Relaxed structures: Ir(001) on LaAlO3(10−14) (rhombohedral perovskite structure)

The metal film is strained to fit the substrate, and the learned potential PET-MAD placed it. DFT then relaxed the substrate's upper half and the film's two nearest planes, with the rest of the film rigid.

The substrate's slab alone (16 Al, 16 La and 48 O atoms), relaxed in r2SCAN+rVV10:
80
Lattice="-6.1739 -4.3695 0 6.185 -8.7391 0 0 0 28.9764" pbc="T T F"
O -0.94 -11.727 5.5
O 0.993 -7.912 5.5
O -4.033 -7.357 5.5
O -2.1 -3.542 5.5
La 0.005 -9.826 6.442
La 3.1 -7.653 6.442
La -3.088 -5.456 6.442
La 0.007 -3.283 6.442
O 4.621 -9.794 6.476
O -1.509 -7.679 6.476
O 1.528 -5.425 6.476
O -4.602 -3.309 6.476
Al -0.106 -12.923 6.59
Al -3.198 -8.553 6.59
Al 0.142 -6.727 6.59
Al -2.95 -2.358 6.59
O 2.24 -9.774 7.612
O 3.891 -5.561 7.612
O -0.852 -5.405 7.612
O 0.799 -1.192 7.612
O -0.627 -12.09 8.087
O -3.719 -7.72 8.087
O 0.755 -7.495 8.087
O -2.338 -3.126 8.087
Al -1.525 -10.909 9.183
O -0.041 -9.735 9.175
Al 1.569 -8.734 9.183
O 3.17 -7.725 9.175
La -1.523 -7.638 9.212
Al -4.617 -6.54 9.183
La 1.563 -5.452 9.212
O -3.133 -5.365 9.175
Al -1.523 -4.365 9.183
O 0.077 -3.355 9.175
La -4.616 -3.268 9.212
La -1.53 -1.082 9.212
O 2.301 -9.94 10.459
O -0.791 -5.57 10.459
O 3.755 -5.448 10.459
O 0.663 -1.079 10.459
O -0.699 -11.88 10.608
O 0.928 -7.633 10.608
O -3.792 -7.511 10.608
O -2.165 -3.263 10.608
Al 0.031 -13.087 11.883
La 0.031 -9.814 11.854
O 4.605 -9.727 11.891
Al -3.061 -8.717 11.883
O -1.451 -7.716 11.891
La 3.119 -7.631 11.854
Al 0.033 -6.542 11.883
La -3.061 -5.445 11.854
O 1.512 -5.357 11.891
O -4.544 -3.347 11.891
La 0.027 -3.262 11.854
Al -3.059 -2.173 11.883
O 2.228 -9.731 12.978
O 3.928 -5.587 12.978
O -0.865 -5.362 12.978
O 0.835 -1.217 12.978
O -0.64 -12.048 13.454
O -3.732 -7.678 13.454
O 0.79 -7.521 13.454
O -2.303 -3.151 13.454
Al -1.635 -10.726 14.474
Al 1.706 -8.899 14.474
Al -4.727 -6.356 14.474
Al -1.387 -4.53 14.474
O 0.017 -9.774 14.587
La 4.674 -9.8 14.624
O 3.153 -7.658 14.587
La -1.497 -7.628 14.623
O -3.075 -5.404 14.587
La 1.581 -5.431 14.624
La -4.59 -3.258 14.623
O 0.06 -3.288 14.587
O 2.54 -10.095 15.565
O -2.485 -9.542 15.565
O -0.553 -5.725 15.565
O -5.577 -5.172 15.565

The strained film alone (48 Ir atoms), relaxed in r2SCAN+rVV10:
48
Lattice="-6.1739 -4.3695 0 6.185 -8.7391 0 0 0 28.9764" pbc="T T F"
Ir 0.308 -12.686 17.634
Ir 3.395 -10.501 17.634
Ir 0.821 -10.137 17.634
Ir -1.753 -9.773 17.634
Ir 3.908 -7.952 17.634
Ir 1.334 -7.588 17.634
Ir -1.241 -7.224 17.634
Ir -3.815 -6.86 17.634
Ir 1.846 -5.039 17.634
Ir -0.728 -4.675 17.634
Ir -3.302 -4.311 17.634
Ir -0.215 -2.126 17.634
Ir 1.852 -11.593 19.557
Ir -0.722 -11.229 19.557
Ir 4.939 -9.409 19.557
Ir 2.365 -9.044 19.557
Ir -0.209 -8.68 19.557
Ir -2.784 -8.316 19.557
Ir 2.878 -6.496 19.557
Ir 0.303 -6.131 19.557
Ir -2.271 -5.767 19.557
Ir -4.845 -5.403 19.557
Ir 0.816 -3.583 19.557
Ir -1.758 -3.218 19.557
Ir 0.309 -12.685 21.568
Ir 3.396 -10.501 21.568
Ir 0.821 -10.136 21.568
Ir -1.753 -9.772 21.568
Ir 3.908 -7.952 21.568
Ir 1.334 -7.587 21.568
Ir -1.24 -7.223 21.568
Ir -3.815 -6.859 21.568
Ir 1.847 -5.039 21.568
Ir -0.728 -4.674 21.568
Ir -3.302 -4.31 21.568
Ir -0.215 -2.126 21.568
Ir 1.852 -11.593 23.485
Ir -0.722 -11.229 23.485
Ir 4.939 -9.408 23.485
Ir 2.365 -9.044 23.485
Ir -0.209 -8.68 23.485
Ir -2.784 -8.316 23.485
Ir 2.878 -6.495 23.485
Ir 0.303 -6.131 23.485
Ir -2.271 -5.767 23.485
Ir -4.845 -5.403 23.485
Ir 0.816 -3.582 23.485
Ir -1.758 -3.218 23.485
